Relaxed surfaces of Sc29S35 (R-3)

Miller indices refer to the conventional cell with roughly a = 9.7 Å, c = 44.7 Å. A slab's termination, or an adsorbate's site, needn't be the most stable one. Unless it was free, the lattice is the bulk crystal's, which may come from another functional.

A (3-1-27) slab (140 S and 116 Sc atoms), relaxed in r2SCAN+rVV10 with the first 99 atoms held:
256
Lattice="21.0888 0 0 -5.2822 20.4166 0 0 0 26.3233" pbc="T T F"
Sc 5.076 7.782 11.147
Sc 0.48 1.97 11.225
Sc 2.77 4.8 11.152
Sc 7.226 10.733 11.23
Sc 9.504 13.64 11.207
Sc 11.756 16.541 11.218
Sc 14.112 19.4 11.213
S 3.159 2.209 11.435
S 5.429 5.127 11.415
S 7.688 8.054 11.434
S 9.935 10.977 11.408
S 12.181 13.884 11.41
S 14.442 16.787 11.422
S -4.372 19.732 11.423
Sc 5.773 2.533 11.666
Sc 8.026 5.436 11.675
Sc 10.285 8.374 11.687
Sc 12.555 11.28 11.681
Sc 14.79 14.195 11.684
Sc -4.039 17.123 11.673
Sc -1.771 20.031 11.677
S 6.029 -0.001 11.997
S 8.288 2.908 11.992
S 10.543 5.838 11.988
S 12.802 8.746 11.983
S 15.068 11.667 11.99
S -3.77 14.581 11.99
S -1.519 17.495 11.99
Sc 8.545 0.372 12.293
Sc 10.805 3.31 12.305
Sc 13.058 6.213 12.314
Sc 15.32 9.131 12.303
Sc 17.587 12.039 12.307
Sc -1.242 14.968 12.296
Sc 0.994 17.882 12.299
S 11.143 0.692 12.546
S 15.672 6.536 12.545
S 13.402 3.619 12.565
S 17.92 9.43 12.557
S -0.893 12.375 12.559
S 1.367 15.279 12.57
S 3.613 18.185 12.572
Sc 13.755 0.964 12.833
Sc 16.061 3.946 12.828
Sc 18.351 6.776 12.755
Sc -0.563 9.762 12.767
Sc 1.792 12.622 12.762
Sc 4.045 15.522 12.773
Sc 6.323 18.429 12.75
S 16.236 1.427 13.099
S 18.48 4.343 13.144
S -0.284 7.271 13.168
S 1.919 10.119 13.165
S 4.186 13.086 13.15
S 6.433 16 13.17
S 8.702 18.941 13.158
Sc 2.258 7.582 13.419
S 0.33 2.077 13.687
S 2.597 5.044 13.672
S 4.8 7.892 13.669
S 7.125 10.82 13.693
S 9.369 13.736 13.739
S 11.621 16.639 13.679
S 13.89 19.579 13.668
Sc 9.544 11.217 14.01
Sc 11.85 14.199 14.005
Sc 2.724 2.542 14.075
Sc 5.079 5.401 14.07
Sc 7.254 8.387 14.082
Sc 14 17.15 14.087
Sc -4.811 20.057 14.064
S 5.41 2.788 14.279
S 7.685 5.733 14.28
S 9.933 8.627 14.293
S 12.203 11.544 14.273
S 14.463 14.471 14.291
S -4.379 17.395 14.265
S -2.133 20.301 14.268
Sc 5.758 0.195 14.542
Sc 8.018 3.124 14.53
Sc 10.285 6.032 14.535
Sc 12.547 8.95 14.523
Sc 14.8 11.853 14.533
Sc 17.06 14.791 14.544
Sc -1.76 17.697 14.539
S 8.286 0.582 14.848
S 10.538 3.496 14.848
S 17.317 12.255 14.845
S -1.513 15.164 14.84
S 0.753 18.084 14.847
S 12.803 6.417 14.855
S 15.062 9.325 14.85
Sc 10.815 0.969 15.153
Sc 13.05 3.883 15.156
Sc 15.32 6.789 15.151
Sc 17.579 9.727 15.162
Sc -1.257 12.63 15.172
Sc 1.006 15.549 15.16
Sc 3.273 18.456 15.165
S 19.516 3.492 7.352
S 12.494 4.34 7.421
S 2.926 9.433 7.446
S 2.216 14.646 7.396
S 4.424 17.505 7.394
S 9.735 18.127 7.374
S 0.641 6.52 7.474
S 5.16 12.492 7.536
S 7.258 15.237 7.559
Sc 4.592 15.093 7.749
S 16.998 0.823 8.029
Sc 19.411 1.351 8.313
Sc 0.5 4.287 8.281
Sc 2.736 7.222 8.319
Sc 4.991 10.156 8.316
Sc 7.398 12.945 8.345
Sc 9.482 15.958 8.322
Sc 11.804 18.782 8.324
S 3.285 4.468 8.525
S 5.54 7.371 8.527
S 7.794 10.279 8.515
S 10.049 13.239 8.501
S 14.539 19.06 8.463
S 1.021 1.526 8.573
S 12.3 16.141 8.574
Sc 3.535 1.932 9.02
S 6.068 2.283 8.98
Sc 5.801 4.836 9.004
S 8.388 5.208 8.99
Sc 11.079 5.429 9.043
Sc 8.051 7.751 9.01
S 10.616 8.085 8.99
Sc 10.322 10.679 9.009
S 12.845 11.063 8.979
Sc 12.564 13.606 9.012
S 15.1 13.966 8.992
Sc 14.831 16.522 9.003
S -3.727 16.877 8.981
Sc -4.013 19.411 9.005
S -1.464 19.787 8.999
Sc 13.59 3.485 9.485
S 8.891 0.126 9.645
Sc 8.516 2.707 9.578
Sc 13.071 8.594 9.571
S 15.674 8.876 9.592
Sc 15.302 11.469 9.575
S 17.908 11.793 9.6
Sc -3.534 14.399 9.572
S -0.946 14.688 9.64
Sc 1.736 14.914 9.649
Sc -1.259 17.288 9.568
Sc 4.059 17.905 9.647
Sc 1.015 20.202 9.575
S 1.325 17.623 9.706
S 11.056 2.941 9.822
S 13.478 6.075 9.826
Sc 11.495 0.395 10.111
Sc 16.033 6.286 10.118
Sc 18.245 9.196 10.113
Sc -0.559 12.103 10.103
S 13.947 0.987 10.183
S 16.102 3.766 10.18
S 18.44 6.738 10.205
S -0.433 9.647 10.227
S 4.179 15.415 10.237
S 1.831 12.474 10.279
S 6.458 18.413 10.264
Sc 16.517 1.212 10.488
S 19.114 1.486 10.796
S 0.362 4.386 10.766
S 4.855 10.215 10.775
S 7.127 13.154 10.777
S 9.372 16.079 10.78
S 11.615 19.04 10.802
S 2.601 7.313 10.861
S 13.396 1.28 15.345
S 17.897 7.118 15.303
S -0.925 10.056 15.329
S 1.354 12.964 15.329
S 3.598 15.856 15.328
S 5.871 18.793 15.325
S 15.659 4.203 15.357
Sc 15.989 1.591 15.645
Sc 18.324 4.507 15.613
Sc 3.999 13.234 15.593
Sc 6.182 16.205 15.641
Sc 8.513 19.059 15.594
Sc -0.627 7.459 15.662
Sc 1.687 10.384 15.711
S 18.48 2.008 16.048
S 1.907 7.85 15.98
S -0.355 4.984 16.09
S 4.15 10.791 16.102
S 6.469 13.687 16.061
S 8.691 16.555 16.06
S 10.913 19.523 16.088
Sc 9.054 13.976 16.336
S 2.681 2.584 16.625
S 4.949 5.503 16.615
S 7.184 8.437 16.635
S 9.424 11.421 16.615
S 11.628 14.262 16.608
S 13.968 17.17 16.638
S -4.852 20.082 16.644
Sc 2.872 0.113 16.697
Sc 5.119 3.036 16.711
Sc 7.388 5.969 16.707
Sc 9.621 8.874 16.704
Sc 11.942 11.741 16.691
Sc 14.14 14.696 16.704
Sc 16.407 17.607 16.696
S 12.186 9.207 17.248
Sc 14.769 9.554 17.249
S 16.714 15.049 17.248
S 5.426 0.462 17.257
Sc 8.018 0.775 17.255
S 7.695 3.376 17.25
Sc 10.294 3.708 17.263
S 9.935 6.305 17.269
Sc 12.524 6.609 17.265
S 14.458 12.142 17.253
Sc 17.058 12.455 17.253
Sc -1.757 15.363 17.257
S -2.111 17.954 17.253
Sc 0.487 18.281 17.26
Sc 17.517 7.385 17.745
S 10.486 1.211 17.836
Sc 13.047 1.593 17.77
Sc 15.317 4.447 17.805
S 17.25 9.965 17.839
Sc -1.244 10.378 17.77
Sc 0.951 13.202 17.772
S 0.697 15.781 17.845
Sc 3.232 16.219 17.761
Sc 5.426 19.053 17.757
S 12.754 4.136 17.869
S 14.985 7.037 17.857
S -1.584 12.894 17.876
S 2.925 18.727 17.871
S 3.466 13.719 18.229
S 7.897 19.45 18.222
Sc 17.93 2.43 18.282
S -1.141 7.89 18.271
S 15.536 1.898 18.415
S 17.852 4.885 18.376
Sc -0.651 5.45 18.428
Sc 1.331 8.034 18.356
S 1.305 10.651 18.429
Sc 3.851 11.293 18.437
S 5.769 16.523 18.385
Sc 10.348 19.693 18.423
Sc 6.176 13.852 18.523
Sc 8.459 16.801 18.522
S 8.583 14.347 18.835
S 1.426 5.948 19.529
S 5.9 11.681 19.565
S 10.487 17.621 19.571

A (2-1-16) slab (105 S and 87 Sc atoms), relaxed in r2SCAN+rVV10 with the first 76 atoms held:
192
Lattice="16.9034 0 0 5.6345 17.8256 0 0 0 28.3537" pbc="T T F"
S 16.903 3.751 11.723
S 17.311 7.391 11.845
S 17.714 11.024 11.944
Sc 14.848 2.034 11.991
Sc 15.304 5.813 12.039
S 18.095 14.626 12.11
S 12.895 0.528 12.16
Sc 15.686 9.341 12.231
S 13.275 4.13 12.326
Sc 16.142 13.12 12.279
S 13.678 7.763 12.426
S 14.086 11.403 12.548
Sc 11.665 6.185 12.638
S 14.477 15.003 12.632
S 9.245 0.906 12.737
Sc 11.269 2.315 12.662
Sc 12.079 9.727 12.821
S 9.649 4.496 12.885
Sc 12.439 13.507 12.871
S 10.062 8.149 13.003
S 10.453 11.792 13.112
Sc 7.64 2.716 13.221
Sc 8.045 6.581 13.214
S 5.634 1.281 13.339
S 10.871 15.378 13.26
Sc 8.452 10.11 13.393
Sc 8.859 13.954 13.366
S 6.042 4.873 13.469
S 6.434 8.536 13.594
S 6.858 12.179 13.702
Sc 4.036 3.103 13.812
Sc 4.437 6.945 13.8
S 1.964 1.642 13.918
S 7.207 15.813 13.869
Sc 4.833 10.505 13.979
Sc 5.226 14.23 13.975
S 2.431 5.265 14.061
Sc 0 0 14.177
S 2.817 8.913 14.177
S 20.106 12.56 14.293
Sc 17.312 3.596 14.379
Sc 17.705 7.321 14.374
S 20.574 16.183 14.436
S 15.331 2.013 14.484
Sc 18.502 14.723 14.542
Sc 18.101 10.88 14.554
S 15.68 5.647 14.651
S 16.104 9.29 14.76
S 16.496 12.952 14.884
Sc 13.679 3.872 14.988
Sc 14.086 7.715 14.96
S 16.903 16.545 15.015
S 11.667 2.448 15.094
Sc 14.493 11.244 15.14
Sc 14.897 15.11 15.132
S 12.084 6.033 15.242
S 12.476 9.676 15.351
Sc 10.099 4.318 15.483
Sc 10.458 8.098 15.533
S 12.889 13.329 15.468
S 13.293 16.92 15.617
S 8.061 2.822 15.722
Sc 10.873 11.64 15.715
Sc 11.269 15.51 15.692
S 8.452 6.423 15.806
S 8.859 10.063 15.928
S 9.263 13.695 16.027
Sc 6.396 4.705 16.075
Sc 6.852 8.484 16.123
S 4.443 3.2 16.244
S 9.643 17.297 16.193
Sc 7.234 12.013 16.314
S 4.823 6.802 16.41
Sc 7.69 15.792 16.362
S 5.227 10.434 16.509
S 5.634 14.074 16.631
S 13.127 10.872 7.28
S 9.076 8.306 7.783
Sc 10.964 10.044 7.831
S 9.486 11.918 8.005
S 5.14 5.119 8.247
Sc 7.039 6.848 8.353
S 5.491 8.761 8.381
Sc 7.565 10.359 8.42
S 5.94 12.228 8.548
S 19.834 16.863 8.649
S 1.099 2.021 8.68
Sc 3.045 3.722 8.795
S 18.408 5.6 8.75
Sc 3.556 7.104 8.896
S 18.831 9.143 8.894
Sc 3.963 10.77 8.978
S 19.249 12.64 9.12
Sc 15.994 0.472 9.224
Sc 16.509 3.997 9.306
S 14.436 2.385 9.361
S 14.828 5.928 9.361
Sc 16.902 7.49 9.437
Sc 17.3 11.162 9.521
S 16.023 16.886 9.532
S 15.285 9.496 9.631
Sc 13.625 11.499 9.57
Sc 12.517 0.361 9.748
S 15.616 13.105 9.696
S 10.894 2.635 9.908
Sc 12.888 4.326 9.91
S 11.249 6.25 9.977
Sc 13.29 7.856 10.019
S 12.644 17.215 10.007
Sc 14.193 15.23 10.202
Sc 8.935 0.913 10.33
S 11.603 9.885 10.255
S 12.181 13.503 10.281
Sc 9.583 8.145 10.404
S 7.261 2.941 10.514
Sc 9.274 4.643 10.452
Sc 10.047 12.094 10.481
S 8.973 17.779 10.476
S 7.632 6.578 10.718
Sc 5.666 4.992 10.836
Sc 5.391 1.027 10.949
S 8.03 10.285 10.853
S 8.439 13.903 10.915
Sc 6.052 8.55 11.001
Sc 6.418 12.488 11
S 3.652 3.374 11.183
Sc 1.774 1.557 11.285
S 4.013 6.997 11.313
Sc 1.97 5.422 11.392
S 4.419 10.651 11.428
Sc 19.259 8.988 11.548
S 4.814 14.271 11.517
S 16.546 0.159 11.595
Sc 19.699 12.854 11.584
S 17.724 3.555 16.837
Sc 2.839 4.972 16.77
Sc 3.279 8.838 16.806
S 5.991 17.667 16.758
S 18.119 7.174 16.926
S 18.525 10.829 17.04
Sc 20.568 12.403 16.962
Sc 20.764 16.269 17.069
S 18.886 14.451 17.171
S 14.099 3.922 17.439
Sc 16.12 5.338 17.354
Sc 16.486 9.276 17.353
Sc 17.147 16.798 17.405
S 14.508 7.541 17.501
Sc 16.872 12.834 17.518
S 14.906 11.247 17.636
S 15.277 14.884 17.839
S 13.565 0.047 17.878
Sc 12.491 5.732 17.872
Sc 12.955 9.68 17.95
Sc 13.263 13.182 17.901
Sc 13.603 16.913 18.024
S 10.357 4.323 18.073
S 10.934 7.941 18.099
Sc 8.345 2.595 18.152
S 9.894 0.61 18.347
Sc 9.247 9.969 18.335
S 11.289 11.576 18.377
Sc 9.65 13.5 18.444
S 11.643 15.19 18.446
Sc 10.021 17.465 18.606
S 6.922 4.721 18.658
S 7.252 8.329 18.722
S 6.514 0.939 18.822
Sc 8.913 6.326 18.783
Sc 5.237 6.664 18.832
Sc 5.636 10.335 18.917
S 7.71 11.898 18.992
Sc 6.029 13.828 19.048
S 8.102 15.441 18.993
Sc 6.543 17.354 19.13
S 3.289 5.185 19.234
Sc 18.575 7.056 19.376
S 3.707 8.683 19.46
Sc 18.982 10.721 19.457
S 4.13 12.226 19.603
Sc 19.493 14.103 19.559
S 2.704 0.963 19.705
S 21.439 15.805 19.674
S 16.597 5.598 19.806
Sc 14.973 7.466 19.934
S 17.047 9.064 19.972
Sc 15.499 10.977 20.001
S 17.398 12.706 20.107
S 13.052 5.907 20.349
Sc 11.574 7.781 20.523
S 13.462 9.519 20.571
S 9.411 6.954 21.073

A (2-1-16) slab (175 S and 145 Sc atoms), relaxed in r2SCAN+rVV10 with the first 76 atoms held:
320
Lattice="16.9034 0 0 5.6345 17.8256 0 0 0 36.5204" pbc="T T F"
S 8.452 6.423 15.806
S 8.859 10.063 15.928
S 9.263 13.695 16.027
Sc 6.396 4.705 16.075
Sc 6.852 8.484 16.123
S 4.443 3.2 16.244
S 9.643 17.297 16.193
Sc 7.234 12.013 16.314
S 4.823 6.802 16.41
Sc 7.69 15.792 16.362
S 5.227 10.434 16.509
S 5.634 14.074 16.631
Sc 2.817 4.987 16.745
Sc 3.213 8.857 16.722
S 6.025 17.675 16.715
S 17.697 3.577 16.82
Sc 20.531 12.399 16.904
S 18.1 7.168 16.969
Sc 20.891 16.179 16.954
S 18.514 10.821 17.086
S 18.905 14.464 17.195
S 13.688 0.224 17.343
Sc 16.092 5.388 17.305
Sc 16.496 9.253 17.297
S 14.086 3.952 17.422
Sc 17.311 16.625 17.449
Sc 16.903 12.782 17.477
S 14.494 7.545 17.553
S 14.885 11.207 17.677
S 15.309 14.85 17.786
Sc 12.488 5.774 17.896
Sc 12.888 9.617 17.883
S 10.024 0.659 17.953
S 10.415 4.314 18.001
S 10.883 7.937 18.144
Sc 13.285 13.176 18.063
Sc 13.678 16.901 18.058
Sc 8.452 2.671 18.26
S 11.269 11.584 18.26
S 11.655 15.232 18.376
S 6.488 1.029 18.519
Sc 8.86 6.267 18.462
Sc 9.253 9.992 18.458
S 6.879 4.684 18.568
Sc 9.649 13.552 18.637
Sc 10.05 17.394 18.625
S 7.228 8.318 18.735
S 7.653 11.961 18.843
Sc 5.634 10.387 19.044
S 8.044 15.624 18.968
S 2.817 1.391 19.098
Sc 5.227 6.543 19.072
S 3.215 5.119 19.177
Sc 6.041 13.916 19.223
Sc 6.446 17.781 19.216
S 3.633 8.705 19.326
S 4.024 12.348 19.434
Sc 18.551 6.99 19.566
Sc 18.91 10.77 19.616
S 21.341 16.001 19.552
S 16.11 1.766 19.7
Sc 14.086 0.356 19.775
S 16.513 5.494 19.805
Sc 19.325 14.312 19.799
S 16.903 9.094 19.889
S 17.311 12.734 20.011
S 17.714 16.367 20.111
Sc 14.848 7.377 20.158
Sc 15.304 11.156 20.206
S 12.46 2.143 20.277
S 12.895 5.871 20.327
Sc 10.507 0.638 20.446
Sc 15.686 14.684 20.398
S 13.275 9.473 20.493
S 13.678 13.106 20.592
S 14.086 16.746 20.714
S 13.119 10.86 7.274
S 9.063 8.317 7.772
Sc 10.948 10.055 7.812
S 9.471 11.927 7.986
S 5.128 5.125 8.238
Sc 7.024 6.853 8.339
S 5.477 8.769 8.39
Sc 7.554 10.373 8.427
S 5.922 12.235 8.545
S 19.831 16.901 8.597
S 1.091 2.051 8.678
Sc 3.041 3.746 8.8
S 18.396 5.619 8.789
Sc 3.552 7.103 8.926
S 18.826 9.141 8.948
Sc 3.953 10.783 8.998
S 19.232 12.64 9.126
Sc 15.978 0.507 9.207
S 14.437 2.421 9.374
Sc 16.506 4.022 9.364
S 14.819 5.945 9.386
Sc 16.891 7.49 9.505
S 16.029 16.891 9.521
S 15.277 9.497 9.64
Sc 17.297 11.158 9.575
Sc 13.617 11.503 9.559
Sc 12.518 0.38 9.723
S 15.612 13.099 9.675
S 10.902 2.638 9.928
Sc 12.895 4.343 9.981
S 11.241 6.254 9.986
S 12.652 17.217 10.022
Sc 13.283 7.857 10.066
S 11.586 9.885 10.241
S 12.171 13.51 10.242
Sc 14.202 15.239 10.189
Sc 8.95 0.904 10.362
Sc 9.561 8.143 10.392
S 7.263 2.93 10.548
Sc 9.286 4.636 10.485
Sc 10.022 12.096 10.468
S 8.986 17.77 10.478
S 7.631 6.567 10.688
Sc 5.667 4.997 10.822
S 8.02 10.293 10.857
S 8.42 13.914 10.905
Sc 5.403 0.992 11.022
Sc 6.06 8.545 11.006
Sc 6.401 12.492 11.001
Sc 1.775 1.551 11.245
S 3.657 3.372 11.177
S 4.016 6.999 11.339
Sc 1.971 5.427 11.425
S 4.413 10.658 11.439
S 4.799 14.283 11.512
S 16.535 0.181 11.573
Sc 19.262 8.996 11.605
Sc 19.675 12.876 11.59
S 16.906 3.78 11.793
S 17.29 7.402 11.923
Sc 14.856 2.1 11.998
Sc 15.266 5.835 12.04
S 17.714 11.035 12.011
S 12.933 0.515 12.118
S 18.051 14.639 12.091
Sc 15.652 9.372 12.235
Sc 16.114 13.078 12.243
S 13.28 4.139 12.419
S 13.661 7.782 12.485
S 14.061 11.416 12.511
Sc 11.674 6.168 12.626
S 14.478 15.025 12.617
Sc 11.307 2.306 12.656
S 9.279 0.888 12.765
Sc 12.064 9.761 12.814
Sc 12.428 13.495 12.814
S 9.671 4.483 12.932
S 10.039 8.146 12.983
S 10.437 11.823 13.084
Sc 7.651 2.717 13.226
Sc 8.023 6.534 13.15
S 10.876 15.385 13.236
Sc 8.861 13.964 13.349
S 5.658 1.254 13.419
Sc 8.449 10.148 13.412
S 6.043 4.851 13.459
S 6.428 8.531 13.588
S 6.84 12.192 13.686
S 1.972 1.627 13.827
Sc 4.03 3.11 13.801
Sc 4.422 6.919 13.834
S 7.204 15.815 13.863
Sc 4.81 10.517 14.003
Sc 5.215 14.238 13.97
Sc 16.905 0.021 14.136
S 2.436 5.25 14.073
S 19.715 8.91 14.175
S 20.096 12.577 14.278
Sc 17.332 3.58 14.378
Sc 17.73 7.28 14.382
S 20.571 16.191 14.43
S 15.35 1.997 14.506
Sc 18.096 10.9 14.538
Sc 18.495 14.728 14.533
S 15.685 5.645 14.666
S 16.098 9.289 14.77
S 16.481 12.956 14.875
Sc 13.692 3.856 14.982
Sc 14.075 7.707 14.96
S 16.899 16.544 15.011
S 11.674 2.429 15.099
Sc 14.467 11.261 15.15
Sc 14.902 15.098 15.136
S 12.076 6.038 15.258
S 12.474 9.676 15.347
S 12.879 13.335 15.445
Sc 10.115 4.301 15.491
Sc 10.458 8.107 15.553
S 13.296 16.912 15.617
S 8.065 2.821 15.729
Sc 10.863 11.639 15.668
Sc 11.269 15.506 15.685
S 8.838 2.522 20.792
Sc 11.269 7.662 20.836
S 9.242 6.257 20.903
Sc 11.675 11.529 20.852
Sc 6.788 1.042 21.029
Sc 12.08 15.062 20.967
S 9.659 9.834 21.076
S 10.064 13.493 21.174
S 10.462 17.13 21.263
S 5.229 2.914 21.421
Sc 7.636 8.071 21.384
Sc 8.071 11.908 21.37
Sc 3.212 1.487 21.539
S 5.639 6.624 21.51
S 6.057 10.212 21.645
Sc 8.463 15.462 21.56
S 6.44 13.88 21.75
S 6.853 17.523 21.854
S 1.554 3.346 22.014
Sc 4.043 8.44 21.987
Sc 4.442 12.268 21.982
Sc 16.475 1.763 22.142
S 18.87 6.977 22.091
Sc 21.711 15.888 22.139
S 19.345 10.591 22.242
S 19.726 14.259 22.345
S 14.468 0.093 22.448
Sc 16.902 5.322 22.384
Sc 17.728 12.652 22.517
Sc 17.323 8.931 22.551
Sc 12.873 2.233 22.72
S 14.931 3.716 22.693
S 15.334 7.353 22.657
Sc 18.116 16.249 22.686
S 15.698 10.976 22.835
S 16.11 14.637 22.932
S 10.86 0.492 23.061
S 11.246 4.089 23.101
Sc 14.089 13.02 23.108
Sc 13.677 9.205 23.171
Sc 9.252 2.625 23.295
S 11.662 7.783 23.284
S 12.101 11.346 23.436
Sc 14.515 16.634 23.37
S 12.499 15.023 23.537
S 7.233 0.86 23.588
Sc 10.109 9.674 23.707
Sc 10.474 13.408 23.706
S 7.624 4.455 23.755
Sc 5.597 3.037 23.864
S 8.06 8.143 23.903
Sc 10.864 17.001 23.895
S 8.477 11.753 24.009
S 8.877 15.387 24.035
S 3.624 1.204 24.101
Sc 6.424 10.09 24.278
Sc 6.885 13.797 24.285
S 3.97 4.828 24.402
S 4.487 8.53 24.43
Sc 2.047 3.243 24.522
S 4.824 12.133 24.509
Sc 7.271 17.333 24.481
S 5.248 15.767 24.597
S 16.901 1.563 24.728
S 17.271 5.162 24.947
Sc 19.766 10.292 24.93
Sc 20.179 14.172 24.915
S 17.738 8.885 25.009
S 18.125 12.511 25.081
Sc 20.567 17.742 25.095
S 18.522 16.17 25.182
S 13.247 1.971 25.344
Sc 15.128 3.792 25.275
Sc 11.5 4.351 25.498
Sc 16.136 10.677 25.519
Sc 16.478 14.623 25.514
S 14.118 9.254 25.615
Sc 11.236 0.346 25.698
S 14.518 12.876 25.664
S 14.907 16.601 25.832
Sc 7.617 0.707 26.036
S 9.641 2.413 25.973
S 13.552 5.399 26.042
Sc 12.515 11.073 26.052
Sc 12.977 15.025 26.128
Sc 7.954 4.439 26.158
Sc 8.336 7.93 26.331
S 10.367 9.659 26.278
S 10.952 13.283 26.28
Sc 4.008 1 26.54
S 9.886 5.952 26.499
Sc 9.254 15.312 26.455
S 11.297 16.915 26.534
S 6.001 2.705 26.593
Sc 4.386 4.963 26.797
S 6.926 10.07 26.845
Sc 5.241 12.011 26.945
S 7.26 13.671 26.88
S 6.509 6.277 27
Sc 8.921 11.665 26.962
Sc 5.647 15.678 27.015
S 2.467 2.922 27.146
S 7.718 17.224 27.135
Sc 17.301 1.321 27.156
Sc 17.829 4.836 27.314
S 20.209 10.528 27.395
Sc 18.585 12.385 27.522
S 20.615 14.028 27.572
Sc 18.986 16.065 27.594
Sc 13.863 1.597 27.72
S 21.045 17.55 27.731
S 15.812 3.292 27.842
S 2.707 6.268 27.924
S 16.616 10.933 27.975
Sc 14.984 12.795 28.094
S 17.061 14.4 28.13
Sc 15.514 16.316 28.181
S 11.775 0.218 28.282
S 13.067 11.242 28.534
Sc 11.59 13.113 28.708
S 13.474 14.852 28.748
S 9.419 12.308 29.247

A (2-1-13) slab (105 S and 87 Sc atoms), relaxed in r2SCAN+rVV10 with the first 99 atoms held:
192
Lattice="15.9454 0 0 2.9865 16.6374 0 0 0 30.4071" pbc="T T F"
S 13.363 9.856 11.72
Sc 3.294 16.168 11.696
Sc 7.458 3.562 11.787
S 4.604 13.877 11.824
S 8.765 1.289 11.96
Sc 5.913 11.604 12.009
S 15.975 5.315 12.088
Sc 13.09 15.598 12.147
S 7.125 9.358 12.224
Sc 1.055 3.087 12.357
Sc 8.316 7.094 12.44
S 14.219 13.411 12.375
S 2.475 0.799 12.493
S 9.633 4.824 12.605
Sc 6.765 15.145 12.661
Sc 10.974 2.566 12.819
S 16.808 8.829 12.792
S 7.973 12.88 12.885
S 12.096 0.294 12.978
Sc 1.985 6.557 12.95
Sc 9.18 10.616 13.108
S 3.326 4.299 13.164
Sc 4.643 2.029 13.33
S 10.484 8.324 13.276
Sc 11.904 6.036 13.413
S 17.672 12.349 13.394
S 8.821 16.402 13.546
Sc 2.856 10.163 13.623
S 12.929 3.808 13.682
S 4.194 7.834 13.81
Sc 10.032 14.156 13.76
S 11.341 11.883 13.945
Sc 5.501 5.56 13.982
S 18.528 15.904 14.049
Sc 12.652 9.593 14.073
S 6.691 3.297 14.217
Sc 3.584 13.668 14.343
Sc 7.879 1.034 14.421
S 13.833 7.368 14.383
S 5.04 11.368 14.491
S 12.2 15.398 14.619
S 16.382 2.784 14.728
Sc 6.354 9.071 14.652
Sc 13.617 13.106 14.748
S 7.55 6.817 14.875
Sc 1.476 0.559 14.988
S 14.665 10.812 15.026
Sc 8.748 4.557 15.08
S 5.886 14.901 15.126
Sc 15.945 8.587 15.204
S 10.06 2.273 15.281
Sc 7.198 12.617 15.327
S 1.28 6.362 15.381
Sc 14.469 16.614 15.419
S 8.396 10.356 15.532
Sc 2.329 4.068 15.659
S 15.509 14.39 15.679
S 3.745 1.776 15.788
Sc 9.591 8.102 15.755
S 10.905 5.805 15.916
S 2.112 9.806 16.024
Sc 8.066 16.139 15.986
Sc 12.362 3.506 16.064
S 9.254 13.876 16.19
Sc 3.294 7.581 16.334
S 13.363 1.27 16.358
Sc 10.444 11.613 16.425
S 4.604 5.29 16.462
Sc 5.913 3.018 16.647
S 11.752 9.34 16.597
S 3.016 13.366 16.725
Sc 13.09 7.011 16.785
S 7.125 0.771 16.861
S 14.219 4.824 17.013
Sc 4.042 11.138 16.994
S 5.461 8.849 17.131
Sc 11.302 15.145 17.078
S 12.619 12.875 17.243
Sc 6.765 6.558 17.299
S 0.863 0.242 17.429
S 7.973 4.293 17.522
Sc 13.96 10.617 17.457
S 15.083 8.345 17.615
Sc 4.972 14.608 17.588
Sc 9.18 2.029 17.746
S 6.313 12.35 17.802
S 13.471 16.375 17.914
S 1.727 3.763 18.032
Sc 7.63 10.079 17.967
Sc 14.89 14.087 18.051
S 8.821 7.815 18.184
Sc 2.856 1.576 18.26
S 15.915 11.859 18.319
Sc 10.032 5.569 18.398
S 7.18 15.885 18.448
S 11.341 3.297 18.583
Sc 8.488 13.611 18.62
Sc 12.652 1.006 18.711
S 2.583 7.317 18.687
S 16.663 13.708 6.904
Sc 17.445 11.697 7.835
S 13.974 0.681 8.143
S 15.183 4.232 8.262
Sc 18.032 15.094 8.354
S 3.565 12.835 8.566
S 16.086 7.86 8.84
S 5.973 8.326 8.815
Sc 15.834 2.087 9.008
Sc 4.796 10.572 8.958
S 4.334 16.396 9.069
S 8.406 3.902 9.245
Sc 7.258 6.194 9.387
S 6.837 11.89 9.475
Sc 5.539 14.094 9.544
Sc 9.706 1.73 9.724
Sc 16.551 5.623 9.665
S 13.732 16.15 9.699
S 2.165 3.268 9.857
S 9.323 7.416 9.907
Sc 7.957 9.62 9.948
S 16.474 11.353 9.995
S 7.659 15.416 10.094
Sc 3.339 0.979 10.194
Sc 10.481 5.115 10.308
Sc 17.483 9.044 10.341
S 11.747 2.875 10.358
Sc 12.938 0.518 10.464
S 2.966 6.773 10.512
S 10.142 10.909 10.542
Sc 8.765 13.127 10.592
S 17.238 14.909 10.707
S 5.453 2.277 10.793
Sc 4.186 4.516 10.864
S 12.493 6.391 10.987
Sc 11.362 8.601 10.97
Sc 2.396 12.636 11.047
S 3.774 10.333 11.203
S 10.931 14.384 11.239
Sc 6.604 0 11.255
Sc 5.089 8.046 11.293
S 15.074 1.76 11.362
S 6.269 5.81 11.597
Sc 12.224 12.096 11.633
Sc 3.695 5.081 18.775
S 9.698 11.346 18.798
S 16.825 15.42 19.042
S 5.021 2.797 19.144
Sc 10.841 9.075 19.105
S 12.195 6.837 19.203
Sc 6.321 0.481 19.427
Sc 13.565 4.546 19.37
Sc 4.592 8.584 19.441
S 3.448 10.789 19.421
S 10.549 14.87 19.477
S 14.646 2.265 19.709
Sc 7.174 4.022 19.813
Sc 11.744 12.626 19.771
Sc 0.045 0.011 19.934
S 5.8 6.264 19.86
S 13.044 10.344 19.908
Sc 5.433 12.07 20.092
S 4.313 14.375 20.096
Sc 14.541 8.15 20.207
Sc 12.62 16.18 20.224
S 8.331 1.76 20.276
S 15.432 5.806 20.471
Sc 7.991 7.556 20.461
S 6.647 9.789 20.525
S 13.859 13.918 20.536
S 2.147 1.147 20.658
Sc 15.472 11.661 20.725
Sc 10.396 3.055 20.848
Sc 6.396 15.686 20.801
S 9.099 5.269 20.942
Sc 8.868 11.024 21.084
S 7.481 13.238 21.13
S 11.638 0.791 21.337
S 16.145 9.441 21.345
Sc 16.081 15.126 21.405
Sc 11.217 6.596 21.464
S 9.881 8.753 21.596
Sc 9.571 14.379 21.68
S 12.371 4.296 21.825
S 8.499 16.597 21.845
Sc 13.92 2.08 22.088
Sc 11.934 9.948 22.09
S 16.784 13.012 22.197
S 10.865 12.255 22.25
S 17.96 16.505 22.274
Sc 14.371 5.505 22.621
S 13.179 7.782 22.639
S 15.148 3.498 23.62
